Relaxed structures from a DFT study of an interstitial O2 molecule in amorphous In-Ga oxide (In:Ga = 3:1)

They can include metastable forms and reference structures, such as a clean host or a free molecule. Learned potentials proposed many of the starting structures, and made any amorphous part.

A periodic cell (Ga18In54O110, net moment 2 μB), relaxed in r2SCAN:
182
Lattice="13.2457 0 0 0 13.2457 0 0 0 13.2457" pbc="T T T"
In 3.585 8.295 0.038
O 9.997 5.003 0.07
In 13.079 11.338 0.236
O 6.558 1.166 0.35
O 1.903 11.325 0.269
Ga 7.131 8.447 0.376
O 3.525 0.237 0.48
In 12.038 4.992 0.559
In 12.866 1.706 0.674
O 11.426 10.059 0.74
O 3.47 6.167 0.863
O 6.471 3.768 0.982
In 8.093 5.171 1.027
O 11.845 13.127 1.036
O 3.629 3.304 1.058
In 9.702 0.399 1.216
O 9.058 2.448 1.369
O 0.981 5.112 1.437
In 5.315 13.115 1.634
In 12.219 8.234 1.709
In 9.32 10.134 1.786
O 8.538 12.08 1.834
Ga 7.246 2.306 1.947
O 1.033 8.507 1.887
In 2.149 12.549 1.947
O 1.162 1.186 1.967
O 12.193 3.339 1.964
In 4.804 4.919 2.019
O 3.925 8.797 2.018
O 7.381 9.044 2.075
O 11.8 6.231 2.264
O 6.607 6.031 2.397
In 2.06 6.805 2.505
O 0.293 11.497 2.477
In 2.873 2.282 2.66
O 10.301 8.432 2.76
O 9.363 4.946 2.9
O 6.667 0.854 3.018
O 5.661 11.519 2.957
Ga 0.199 4.374 3.112
Ga 4.472 10.153 3.065
O 3.613 0.424 3.186
In 10.38 3.022 3.186
In 11.941 12.648 3.184
O 10.388 0.884 3.272
Ga 10.303 6.534 3.355
O 2.913 11.128 3.497
O 10.6 11.069 3.498
O 4.406 3.413 3.644
O 3.641 5.957 3.596
In 1.121 9.905 3.643
O 7.239 3.255 3.662
In 7.539 12.177 3.702
O 1.606 3.278 3.935
O 0.842 5.874 4.016
In 6.996 8.414 3.961
O 12.616 8.712 4.027
In 7.522 5.246 4.131
O 8.646 7.131 4.282
Ga 10.982 9.474 4.266
O 12.326 3.541 4.397
O 7.912 10.244 4.554
In 5.717 2.162 4.685
O 5.101 9.284 4.653
O 12.554 0.363 4.928
O 2.045 8.408 4.85
In 3.945 7.455 5.049
In 3.058 4.372 5.131
O 11.099 6.293 5.115
In 3.397 12.646 5.054
O 6.041 6.774 5.154
O 9.872 2.921 5.276
O 5.334 0.193 5.421
In 0.458 2.125 5.372
In 0.054 7.118 5.423
O 0.875 10.951 5.569
O 8.542 12.816 5.561
In 10.466 0.875 5.86
O 10.329 9.195 5.943
O 1.977 0.676 6.046
In 11.526 4.314 6.078
O 8.142 5.312 6.225
In 9.488 7.217 6.21
O 4.38 3.135 6.34
O 2.89 6.058 6.285
In 8.811 10.711 6.355
O 6.857 2.361 6.534
O 3.465 11.195 6.596
In 0.085 12.514 6.607
O 1.62 3.386 6.697
In 1.934 9.535 6.747
In 6.871 0.149 6.774
Ga 6.765 6.444 6.845
In 5.211 10.011 6.784
O 12.138 2.164 6.866
O 11.186 12.341 6.897
In 8.689 3.349 7.007
O 12.993 5.6 7.046
O 0.097 8.506 6.961
O 3.909 8.403 7.073
O 7.64 8.006 7.276
O 6.847 11.165 7.253
In 3.018 1.976 7.595
O 9.464 1.486 7.735
Ga 5.83 3.556 7.682
O 5.571 5.444 7.753
O 10.452 4.298 7.851
Ga 1.021 4.556 7.994
In 3.795 6.482 8.104
O 10.242 7.352 8.144
In 11.755 8.805 8.217
O 9.498 10.348 8.31
O 4.15 0.38 8.364
O 0.948 12.562 8.506
Ga 10.739 11.704 8.574
O 7.517 3.795 8.709
O 1.43 7.282 8.725
In 3.081 11.927 8.654
O 6.875 0.198 8.789
In 11.242 2.39 8.77
O 2.57 5.014 8.924
O 4.842 2.762 8.973
In 11.507 5.757 9.014
O 2.152 9.926 8.992
O 4.759 10.467 8.96
O 12.178 10.632 9.011
In 8.578 8.326 9.224
O 12.948 4.212 9.283
O 2.042 2.289 9.499
In 6.528 11.444 9.524
O 10.336 13.07 9.707
In 8.542 1.016 9.785
Ga 5.221 1.081 9.845
O 4.469 7.545 9.808
O 12.383 7.478 9.773
O 1.797 7.528 9.861
Ga 3.756 9.242 9.946
Ga 8.427 4.585 10.107
O 7.741 6.508 10.111
O 9.635 2.75 10.21
In 0.602 10.884 10.238
In 0.954 0.639 10.288
O 12.414 1.667 10.265
In 3.542 3.795 10.316
O 7.432 9.714 10.28
O 10.123 5.337 10.506
O 2.274 12.227 10.682
O 5.128 12.653 10.785
O 6.83 1.475 10.973
O 9.888 8.618 10.972
In 5.939 6.676 11.123
In 0.187 3.441 11.166
O 7.847 12.223 11.173
O 5.136 4.797 11.341
O 4.359 2.081 11.415
Ga 11.018 12.89 11.421
Ga 8.598 10.531 11.512
In 0.06 7.472 11.618
O 12.811 12.405 11.557
O 3.502 9.723 11.685
O 10.365 11.125 11.684
O 13.051 9.638 11.758
O 2.191 4.025 11.934
O 7.961 4.067 11.876
In 9.74 6.741 11.975
O 13.221 5.42 12.124
Ga 11.166 9.468 12.122
In 6.131 3.066 12.223
Ga 6.5 13.098 12.154
O 0.989 1.614 12.272
In 9.822 3.021 12.308
In 3.647 11.783 12.271
O 9.961 0.818 12.41
O 1.924 7.252 12.459
O 11.901 3.089 12.635
O 5.607 8.018 12.688
In 2.902 2.054 12.853
O 11.542 7.636 12.892
Ga 1.981 5.465 13.078
O 8.005 6.889 13.108
O 8.444 9.695 13.123
O 5.592 11.809 13.224

A periodic cell (Ga18In54O110, net moment 2 μB), relaxed in HSE06:
182
Lattice="13.2457 0 0 0 13.2457 0 0 0 13.2457" pbc="T T T"
In 3.612 8.271 0.034
O 10.004 4.961 0.059
In 13.061 11.357 0.243
O 6.544 1.155 0.334
O 1.871 11.362 0.264
Ga 7.146 8.408 0.386
O 3.516 0.241 0.484
In 12.03 4.971 0.585
In 12.877 1.705 0.668
O 11.435 10.06 0.73
O 3.464 6.157 0.87
O 6.475 3.751 0.96
In 8.102 5.137 1.028
O 3.613 3.299 1.072
O 11.86 13.138 1.055
In 9.718 0.402 1.24
O 9.051 2.429 1.397
O 0.986 5.102 1.457
In 5.304 13.119 1.621
In 12.207 8.245 1.718
In 9.309 10.131 1.78
O 8.559 12.082 1.846
O 1.172 1.2 1.947
Ga 7.237 2.3 1.945
O 1.012 8.489 1.92
In 2.138 12.557 1.948
O 12.196 3.334 1.976
In 4.796 4.911 2.019
O 3.927 8.835 1.982
O 7.383 9.023 2.08
O 11.774 6.251 2.245
O 6.604 5.983 2.387
In 2.041 6.788 2.504
O 0.298 11.507 2.493
In 2.866 2.281 2.669
O 10.298 8.448 2.758
O 9.37 4.94 2.899
O 5.652 11.534 2.946
O 6.647 0.855 3.007
Ga 0.212 4.361 3.127
Ga 4.465 10.166 3.058
O 3.584 0.424 3.188
In 10.388 3.016 3.194
In 11.951 12.652 3.199
O 10.412 0.89 3.276
Ga 10.296 6.54 3.356
O 2.906 11.136 3.502
O 10.615 11.078 3.475
O 4.398 3.412 3.65
O 3.632 5.967 3.587
O 7.219 3.261 3.657
In 1.115 9.907 3.65
In 7.529 12.183 3.687
O 1.614 3.276 3.952
O 0.819 5.884 4.014
In 7.005 8.428 3.972
O 12.604 8.729 4.04
In 7.536 5.247 4.116
O 8.649 7.132 4.285
Ga 10.97 9.492 4.261
O 12.333 3.541 4.408
O 7.888 10.261 4.541
O 5.092 9.289 4.639
In 5.72 2.177 4.69
O 12.569 0.375 4.935
O 2.045 8.419 4.854
In 3.945 7.463 5.032
In 3.077 4.366 5.133
O 11.096 6.298 5.118
O 6.054 6.803 5.149
In 3.386 12.66 5.051
O 9.886 2.91 5.277
O 5.306 0.227 5.43
In 0.464 2.134 5.393
In 0.033 7.127 5.412
O 0.862 10.946 5.581
O 8.517 12.811 5.558
In 10.486 0.887 5.875
O 10.276 9.221 5.912
O 1.975 0.679 6.054
In 11.541 4.32 6.082
O 8.153 5.297 6.194
In 9.511 7.244 6.211
O 4.39 3.136 6.345
O 2.948 6.05 6.268
In 8.757 10.708 6.348
O 6.866 2.361 6.537
O 3.434 11.213 6.599
In 0.1 12.518 6.607
O 1.636 3.385 6.704
In 1.924 9.535 6.739
In 6.852 0.144 6.759
Ga 6.794 6.433 6.819
In 5.16 10.03 6.77
O 12.145 2.188 6.871
O 11.223 12.391 6.92
In 8.7 3.352 6.996
O 13.009 5.594 7.036
O 0.103 8.496 6.956
O 3.897 8.412 7.061
O 6.794 11.157 7.226
O 7.693 7.963 7.291
In 3.036 1.977 7.589
O 9.479 1.501 7.73
Ga 5.845 3.553 7.687
O 5.6 5.444 7.738
O 10.47 4.297 7.846
Ga 1.036 4.557 7.995
In 3.832 6.476 8.079
O 10.288 7.379 8.143
In 11.842 8.76 8.29
O 9.432 10.415 8.291
O 4.134 0.377 8.376
O 0.939 12.556 8.515
Ga 10.721 11.703 8.556
O 7.541 3.81 8.697
O 1.48 7.295 8.715
In 3.065 11.929 8.664
O 6.892 0.172 8.768
In 11.241 2.383 8.764
O 2.603 5.018 8.902
O 4.856 2.758 8.973
In 11.504 5.743 9.024
O 2.136 9.922 9.011
O 4.742 10.483 8.961
O 12.146 10.617 9.023
In 8.598 8.319 9.233
O 12.985 4.258 9.308
O 2.071 2.282 9.484
In 6.524 11.44 9.513
O 10.32 13.063 9.713
In 8.536 1.023 9.757
Ga 5.21 1.076 9.846
O 12.414 7.427 9.814
O 4.45 7.556 9.789
O 1.784 7.452 9.856
Ga 3.749 9.259 9.951
Ga 8.408 4.608 10.111
O 7.722 6.515 10.122
O 12.456 1.709 10.23
O 9.652 2.724 10.208
In 0.576 10.911 10.239
In 0.966 0.659 10.28
In 3.54 3.788 10.308
O 7.443 9.714 10.258
O 10.103 5.35 10.495
O 2.255 12.23 10.687
O 5.119 12.652 10.777
O 6.825 1.466 10.947
O 9.894 8.586 10.975
In 5.905 6.67 11.082
In 0.189 3.455 11.178
O 7.817 12.208 11.18
O 5.147 4.785 11.306
O 4.36 2.09 11.421
Ga 10.978 12.859 11.429
Ga 8.565 10.528 11.523
O 12.777 12.406 11.562
In 0.056 7.471 11.669
O 13.037 9.634 11.732
O 3.537 9.718 11.7
O 10.334 11.104 11.687
O 2.193 4.037 11.924
O 7.972 4.039 11.862
In 9.762 6.727 11.994
Ga 11.161 9.464 12.116
Ga 6.479 13.093 12.146
In 6.142 3.058 12.203
O 13.223 5.419 12.176
O 1.003 1.628 12.264
In 9.838 3.002 12.288
In 3.627 11.781 12.277
O 9.975 0.811 12.44
O 1.927 7.254 12.473
O 11.911 3.076 12.64
O 5.631 7.955 12.69
In 2.91 2.058 12.857
O 11.538 7.645 12.901
Ga 1.971 5.462 13.087
O 8.427 9.686 13.128
O 8.077 6.88 13.171
O 5.559 11.819 13.217

A periodic cell (Ga18In54O110, charge -1, net moment 1 μB), relaxed in r2SCAN:
182
Lattice="13.2457 0 0 0 13.2457 0 0 0 13.2457" pbc="T T T"
O 10.03 4.991 0.091
In 3.629 8.29 0.073
O 1.909 11.328 0.298
In 13.091 11.333 0.251
O 6.58 1.156 0.374
Ga 7.164 8.445 0.404
O 3.533 0.223 0.506
In 12.079 5.007 0.559
In 12.874 1.714 0.696
O 11.441 10.053 0.75
O 3.515 6.133 0.913
O 6.494 3.764 1.012
In 8.119 5.169 1.045
O 3.669 3.269 1.094
O 11.846 13.137 1.064
In 9.707 0.406 1.243
O 9.068 2.447 1.414
O 0.999 5.091 1.467
In 5.322 13.116 1.65
In 12.235 8.228 1.707
In 9.331 10.142 1.806
O 1.037 8.517 1.944
O 8.545 12.091 1.869
O 1.167 1.187 1.992
Ga 7.256 2.307 1.984
O 12.197 3.345 1.982
In 2.154 12.547 1.975
In 4.827 4.906 2.064
O 3.937 8.791 2.053
O 7.394 9.051 2.104
O 11.807 6.232 2.274
O 6.625 6.026 2.419
In 2.082 6.816 2.525
O 0.294 11.501 2.501
In 2.872 2.284 2.696
O 10.313 8.431 2.771
O 9.37 4.949 2.925
O 6.662 0.859 3.043
O 5.657 11.522 2.974
Ga 0.202 4.372 3.134
Ga 4.468 10.154 3.103
O 3.612 0.426 3.217
In 10.39 3.027 3.21
In 11.945 12.649 3.21
O 10.393 0.886 3.316
Ga 10.312 6.54 3.371
O 2.91 11.131 3.523
O 10.607 11.065 3.512
O 3.647 5.956 3.634
O 7.233 3.261 3.696
O 4.402 3.417 3.685
In 1.112 9.909 3.682
In 7.528 12.182 3.729
O 1.603 3.276 3.969
O 0.843 5.876 4.024
In 6.992 8.419 3.987
O 12.612 8.71 4.062
In 7.531 5.254 4.161
O 8.649 7.139 4.301
Ga 10.979 9.469 4.289
O 12.323 3.54 4.42
O 7.903 10.254 4.577
In 5.713 2.168 4.721
O 5.106 9.287 4.676
O 2.048 8.411 4.868
O 12.564 0.361 4.954
O 11.09 6.292 5.133
In 3.945 7.452 5.086
In 3.396 12.655 5.085
In 3.047 4.38 5.171
O 6.044 6.778 5.174
O 9.859 2.933 5.3
O 5.343 0.196 5.44
In 0.455 2.126 5.409
In 0.078 7.114 5.444
O 0.88 10.954 5.604
O 8.526 12.824 5.588
In 10.455 0.878 5.879
O 10.305 9.204 5.958
O 1.978 0.687 6.08
In 11.512 4.319 6.096
In 9.479 7.222 6.233
O 8.124 5.321 6.257
O 2.843 6.064 6.311
O 4.36 3.133 6.375
In 8.791 10.714 6.381
O 6.841 2.376 6.573
O 3.473 11.214 6.612
In 0.081 12.513 6.64
O 1.595 3.392 6.736
In 6.86 0.155 6.812
In 1.937 9.523 6.784
In 5.198 10.014 6.832
O 12.116 2.154 6.884
Ga 6.734 6.449 6.882
O 11.175 12.341 6.911
In 8.677 3.354 7.041
O 0.111 8.494 6.971
O 12.972 5.606 7.06
O 3.913 8.414 7.068
O 7.633 8.003 7.303
O 6.827 11.169 7.286
In 2.999 1.995 7.644
Ga 5.806 3.59 7.708
O 9.447 1.482 7.755
O 5.506 5.466 7.76
O 10.445 4.293 7.874
Ga 1.02 4.608 8.015
In 3.695 6.533 8.164
O 10.241 7.36 8.162
In 11.815 8.759 8.259
O 9.444 10.38 8.344
O 4.151 0.395 8.387
O 0.925 12.602 8.541
Ga 10.726 11.692 8.584
O 7.503 3.84 8.732
In 3.091 11.941 8.681
O 6.867 0.18 8.825
In 11.241 2.384 8.793
O 2.584 4.95 8.945
O 1.676 7.328 8.862
O 2.114 10.027 8.946
O 4.856 2.762 9.007
In 11.506 5.746 9.037
O 4.712 10.434 9.013
O 12.16 10.618 9.018
In 8.585 8.332 9.242
O 12.948 4.207 9.293
O 2.055 2.279 9.568
In 6.493 11.408 9.56
O 10.357 13.07 9.723
In 8.548 0.984 9.816
O 12.322 7.462 9.827
O 4.57 7.571 9.786
Ga 5.236 1.079 9.867
Ga 3.624 9.165 9.971
Ga 8.421 4.6 10.137
O 1.884 7.826 10.071
O 9.626 2.735 10.221
O 7.771 6.513 10.151
In 0.591 10.905 10.232
In 0.95 0.64 10.331
O 12.416 1.682 10.296
O 7.432 9.698 10.315
In 3.572 3.795 10.358
O 10.134 5.312 10.54
O 2.275 12.232 10.713
O 5.131 12.653 10.811
O 6.846 1.469 11.001
O 9.879 8.639 11.011
In 5.944 6.69 11.113
In 0.226 3.454 11.173
O 7.858 12.212 11.185
O 5.168 4.798 11.37
Ga 11.022 12.889 11.445
O 4.384 2.076 11.451
Ga 8.624 10.514 11.522
In 0.188 7.481 11.552
O 12.816 12.419 11.583
O 3.514 9.71 11.72
O 10.388 11.122 11.704
O 13.079 9.656 11.764
O 7.979 4.067 11.91
O 2.229 4.022 11.979
In 9.798 6.744 11.996
O 0.025 5.426 12.125
Ga 11.21 9.453 12.124
Ga 6.515 13.088 12.174
O 1.003 1.62 12.306
In 9.858 3.034 12.305
In 6.152 3.061 12.255
In 3.652 11.765 12.288
O 9.972 0.827 12.433
O 11.932 3.101 12.647
O 1.923 7.265 12.637
O 5.645 7.983 12.73
In 2.92 2.043 12.882
O 11.608 7.633 12.879
Ga 2.014 5.456 13.128
O 8.096 6.915 13.176
O 8.437 9.729 13.155
O 5.601 11.805 13.243

A periodic cell (Ga18In54O110, charge -1, net moment 1 μB), relaxed in HSE06:
182
Lattice="13.2457 0 0 0 13.2457 0 0 0 13.2457" pbc="T T T"
O 10.038 4.952 0.08
In 3.655 8.27 0.072
O 1.878 11.362 0.294
In 13.074 11.351 0.255
O 6.564 1.146 0.358
Ga 7.181 8.404 0.413
O 3.523 0.227 0.51
In 12.074 4.985 0.582
In 12.885 1.711 0.69
O 11.455 10.052 0.735
O 3.51 6.122 0.923
O 6.501 3.747 0.99
In 8.129 5.138 1.045
O 3.652 3.264 1.109
O 11.861 13.148 1.083
In 9.725 0.41 1.265
O 9.061 2.426 1.451
O 1.004 5.081 1.488
In 5.311 13.12 1.635
In 12.227 8.233 1.706
In 9.323 10.138 1.8
O 8.567 12.092 1.878
O 1.175 1.199 1.975
Ga 7.247 2.304 1.987
O 12.201 3.338 1.992
O 1.018 8.498 1.977
O 3.94 8.826 2.023
In 2.142 12.555 1.977
In 4.819 4.898 2.067
O 7.401 9.025 2.107
O 11.783 6.248 2.252
O 6.623 5.98 2.409
In 2.065 6.797 2.525
O 0.298 11.508 2.517
In 2.865 2.283 2.705
O 10.315 8.443 2.763
O 9.377 4.944 2.922
O 6.643 0.86 3.033
O 5.649 11.536 2.961
Ga 0.213 4.359 3.149
Ga 4.46 10.168 3.097
O 3.583 0.426 3.22
In 10.397 3.021 3.217
In 11.956 12.652 3.225
O 10.417 0.888 3.324
Ga 10.306 6.545 3.37
O 2.903 11.139 3.528
O 10.623 11.069 3.485
O 3.637 5.967 3.631
O 7.21 3.269 3.695
O 4.392 3.417 3.691
In 1.107 9.91 3.691
In 7.519 12.19 3.712
O 1.61 3.275 3.987
O 0.821 5.884 4.024
In 6.998 8.434 3.996
In 7.543 5.257 4.147
O 12.602 8.723 4.081
O 8.651 7.141 4.3
Ga 10.97 9.482 4.279
O 12.328 3.538 4.429
O 7.876 10.273 4.563
In 5.713 2.186 4.73
O 5.096 9.293 4.665
O 2.047 8.421 4.876
O 12.582 0.37 4.958
O 11.085 6.294 5.134
In 3.942 7.462 5.076
In 3.388 12.671 5.083
In 3.062 4.377 5.176
O 6.053 6.808 5.169
O 9.871 2.924 5.301
O 5.318 0.232 5.45
In 0.46 2.135 5.428
In 0.06 7.122 5.436
O 0.863 10.946 5.619
O 8.503 12.818 5.584
In 10.474 0.89 5.889
O 10.249 9.225 5.919
O 1.976 0.691 6.089
In 11.524 4.324 6.096
O 8.129 5.308 6.229
In 9.498 7.245 6.232
O 2.89 6.061 6.301
O 4.367 3.137 6.379
In 8.74 10.71 6.371
O 6.847 2.378 6.578
O 3.447 11.236 6.614
In 0.096 12.519 6.639
O 1.608 3.392 6.745
In 6.845 0.152 6.798
In 1.926 9.527 6.782
In 5.149 10.035 6.822
O 12.121 2.175 6.885
Ga 6.754 6.44 6.861
O 11.211 12.387 6.931
In 8.684 3.357 7.031
O 12.984 5.598 7.05
O 0.12 8.479 6.974
O 3.895 8.427 7.06
O 7.681 7.963 7.316
O 6.78 11.161 7.262
In 3.013 1.999 7.641
O 9.46 1.495 7.748
Ga 5.817 3.594 7.714
O 5.522 5.471 7.747
O 10.46 4.289 7.866
Ga 1.031 4.61 8.022
In 3.71 6.534 8.152
O 10.285 7.385 8.157
In 11.897 8.714 8.327
O 9.396 10.433 8.317
O 4.135 0.394 8.398
Ga 10.714 11.688 8.565
O 0.914 12.599 8.55
O 7.524 3.858 8.718
In 3.077 11.945 8.69
O 6.882 0.157 8.805
In 11.241 2.375 8.785
O 2.612 4.948 8.928
O 1.702 7.328 8.9
O 4.869 2.759 9.008
In 11.496 5.727 9.041
O 2.101 10.036 8.953
O 4.697 10.448 9.016
O 12.133 10.6 9.027
In 8.608 8.325 9.248
O 12.976 4.245 9.316
O 2.08 2.271 9.555
In 6.488 11.404 9.55
O 10.338 13.055 9.728
In 8.542 0.988 9.787
O 4.559 7.584 9.772
Ga 5.228 1.075 9.866
O 12.351 7.402 9.859
Ga 3.617 9.179 9.976
Ga 8.396 4.631 10.14
O 1.89 7.827 10.084
O 9.646 2.704 10.214
O 7.749 6.523 10.156
In 0.568 10.932 10.227
In 0.959 0.658 10.326
O 12.453 1.718 10.264
O 7.451 9.704 10.29
In 3.572 3.788 10.351
O 10.111 5.323 10.53
O 2.258 12.236 10.717
O 5.124 12.653 10.802
O 6.842 1.462 10.975
O 9.89 8.604 11.009
In 5.914 6.684 11.081
In 0.23 3.466 11.185
O 7.831 12.2 11.195
O 5.18 4.787 11.339
Ga 10.985 12.86 11.45
O 4.387 2.085 11.457
Ga 8.595 10.516 11.535
In 0.199 7.48 11.585
O 12.785 12.42 11.587
O 3.54 9.705 11.733
O 13.07 9.651 11.73
O 10.361 11.1 11.706
O 7.99 4.039 11.892
O 2.234 4.03 11.972
In 9.824 6.73 12.016
Ga 11.211 9.447 12.113
In 6.165 3.052 12.237
O 0.035 5.423 12.174
Ga 6.493 13.085 12.165
O 1.016 1.633 12.3
In 9.877 3.02 12.274
In 3.632 11.762 12.292
O 9.988 0.821 12.461
O 11.942 3.09 12.651
O 1.932 7.264 12.658
O 5.667 7.931 12.732
In 2.929 2.047 12.885
O 11.616 7.638 12.88
Ga 2.005 5.45 13.139
O 8.157 6.899 13.225
O 8.427 9.714 13.157
O 5.568 11.814 13.234

A periodic cell (Ga18In54O110, charge -2), relaxed in r2SCAN:
182
Lattice="13.2457 0 0 0 13.2457 0 0 0 13.2457" pbc="T T T"
O 10.046 4.966 0.09
In 3.656 8.237 0.114
O 1.876 11.371 0.21
In 13.055 11.354 0.227
O 3.528 0.228 0.449
O 6.593 1.145 0.365
Ga 7.187 8.392 0.416
In 12.1 5.009 0.529
In 12.895 1.708 0.695
O 11.439 10.021 0.736
O 3.47 6.14 0.926
O 6.493 3.724 1.017
In 8.128 5.114 1.046
O 11.877 13.13 1.074
O 3.659 3.255 1.165
In 9.741 0.382 1.269
O 9.081 2.429 1.424
O 0.976 5.138 1.447
In 5.328 13.111 1.638
In 12.234 8.204 1.689
In 9.358 10.129 1.787
O 1.069 8.471 1.86
O 8.562 12.063 1.871
In 2.158 12.557 1.909
O 1.168 1.186 2.039
Ga 7.271 2.288 2
O 12.211 3.343 1.962
In 4.818 4.882 2.079
O 3.933 8.724 2.092
O 7.41 9.038 2.091
O 11.785 6.215 2.262
O 6.627 5.993 2.373
O 0.306 11.485 2.423
In 2.082 6.787 2.549
O 10.305 8.418 2.749
In 2.871 2.266 2.777
O 9.362 4.915 2.92
O 5.677 11.492 2.942
O 6.697 0.829 3.038
O 3.695 0.402 3.117
Ga 0.191 4.389 3.124
Ga 4.495 10.125 3.073
In 10.405 3.009 3.214
O 10.439 0.866 3.301
In 12.009 12.627 3.26
Ga 10.284 6.522 3.356
O 2.932 11.118 3.417
O 10.64 11.05 3.51
In 1.145 9.888 3.58
O 7.222 3.237 3.707
O 4.409 3.41 3.734
O 3.622 5.92 3.662
In 7.53 12.168 3.738
O 1.604 3.344 3.983
O 0.804 5.909 4.02
In 6.988 8.373 3.952
O 12.627 8.694 3.959
In 7.507 5.232 4.179
O 8.655 7.106 4.273
Ga 10.993 9.444 4.282
O 12.316 3.546 4.401
O 5.085 9.262 4.649
O 7.829 10.231 4.573
In 5.705 2.14 4.746
O 2.095 8.463 4.924
O 12.542 0.373 5.018
O 6.067 6.694 5.02
In 3.451 12.601 4.982
O 11.066 6.256 5.126
In 3.971 7.424 5.096
O 9.849 2.909 5.297
In 3.071 4.366 5.259
O 0.803 11.087 5.349
O 5.404 0.116 5.383
In 0.469 2.129 5.389
In 13.191 7.077 5.427
O 8.561 12.756 5.628
O 2.142 0.803 5.743
In 10.5 0.865 5.931
O 10.237 9.142 5.905
In 11.504 4.282 6.104
O 8.023 5.353 6.295
In 9.42 7.129 6.253
O 4.326 3.062 6.414
O 2.854 6.104 6.368
In 8.702 10.591 6.386
O 3.464 11.103 6.523
O 6.83 2.341 6.585
In 1.624 9.626 6.669
In 0.193 12.511 6.725
In 6.871 0.121 6.807
O 1.595 3.406 6.788
O 13.047 8.587 6.777
In 5.179 9.943 6.809
O 12.122 2.246 6.87
Ga 6.484 6.643 6.866
In 8.641 3.396 7.015
O 12.961 5.602 7.073
O 4.893 7.936 7.053
O 11.313 12.396 7.054
O 7.696 8.021 7.264
O 6.767 11.137 7.328
In 2.838 1.868 7.672
Ga 5.768 3.568 7.713
O 9.472 1.525 7.753
O 5.473 5.414 7.785
O 10.405 4.333 7.865
Ga 1.007 4.622 8.055
O 1.268 0.325 8.208
O 10.238 7.34 8.186
O 1.138 10.993 8.179
In 3.674 6.606 8.254
In 11.719 8.811 8.27
O 9.435 10.347 8.309
O 4.176 0.377 8.365
O 2.3 8.369 8.355
In 3.002 11.963 8.536
Ga 10.672 11.691 8.623
O 6.863 0.166 8.817
In 11.281 2.432 8.799
O 7.509 3.72 8.783
O 4.811 2.773 9.034
In 11.521 5.769 9.013
O 4.556 10.406 9.012
O 2.417 5.19 9.122
In 8.558 8.297 9.235
O 12.889 4.16 9.284
O 11.943 10.551 9.303
In 6.436 11.405 9.548
In 8.52 1.075 9.735
O 2.006 2.451 9.723
O 12.587 7.436 9.655
O 2.069 8.899 9.725
O 10.234 13.048 9.755
Ga 5.205 1.092 9.864
O 4.611 7.461 9.978
Ga 8.484 4.54 10.126
O 9.665 2.756 10.234
O 7.819 6.464 10.159
Ga 3.903 9.116 10.207
In 0.577 10.722 10.221
In 0.948 0.628 10.313
O 12.377 1.612 10.309
O 7.402 9.68 10.298
In 3.558 3.851 10.358
O 10.19 5.305 10.539
O 2.207 12.103 10.558
O 5.095 12.647 10.792
O 6.843 1.443 10.985
O 9.929 8.586 10.953
In 0.298 3.417 11.138
In 6.052 6.578 11.224
O 7.799 12.164 11.185
O 5.168 4.748 11.441
Ga 11.01 12.884 11.424
O 4.385 2.063 11.459
In 0.236 7.473 11.484
Ga 8.586 10.514 11.529
O 12.8 12.367 11.528
O 13.087 9.589 11.808
O 10.349 11.115 11.76
O 8.002 4.035 11.912
O 3.695 9.755 11.883
O 2.256 4.006 12.04
In 9.799 6.717 11.988
O 0.081 5.438 12.105
Ga 11.194 9.437 12.108
Ga 6.509 13.082 12.168
O 1.026 1.555 12.317
In 6.17 3.017 12.261
In 9.896 3.007 12.324
In 3.629 11.822 12.251
O 2.078 7.23 12.351
O 10.005 0.823 12.464
O 11.989 3.112 12.62
O 11.624 7.591 12.844
O 5.665 7.923 12.774
In 2.932 2.079 12.899
Ga 1.993 5.489 13.088
O 8.066 6.844 13.126
O 8.475 9.643 13.128
O 5.594 11.819 13.233
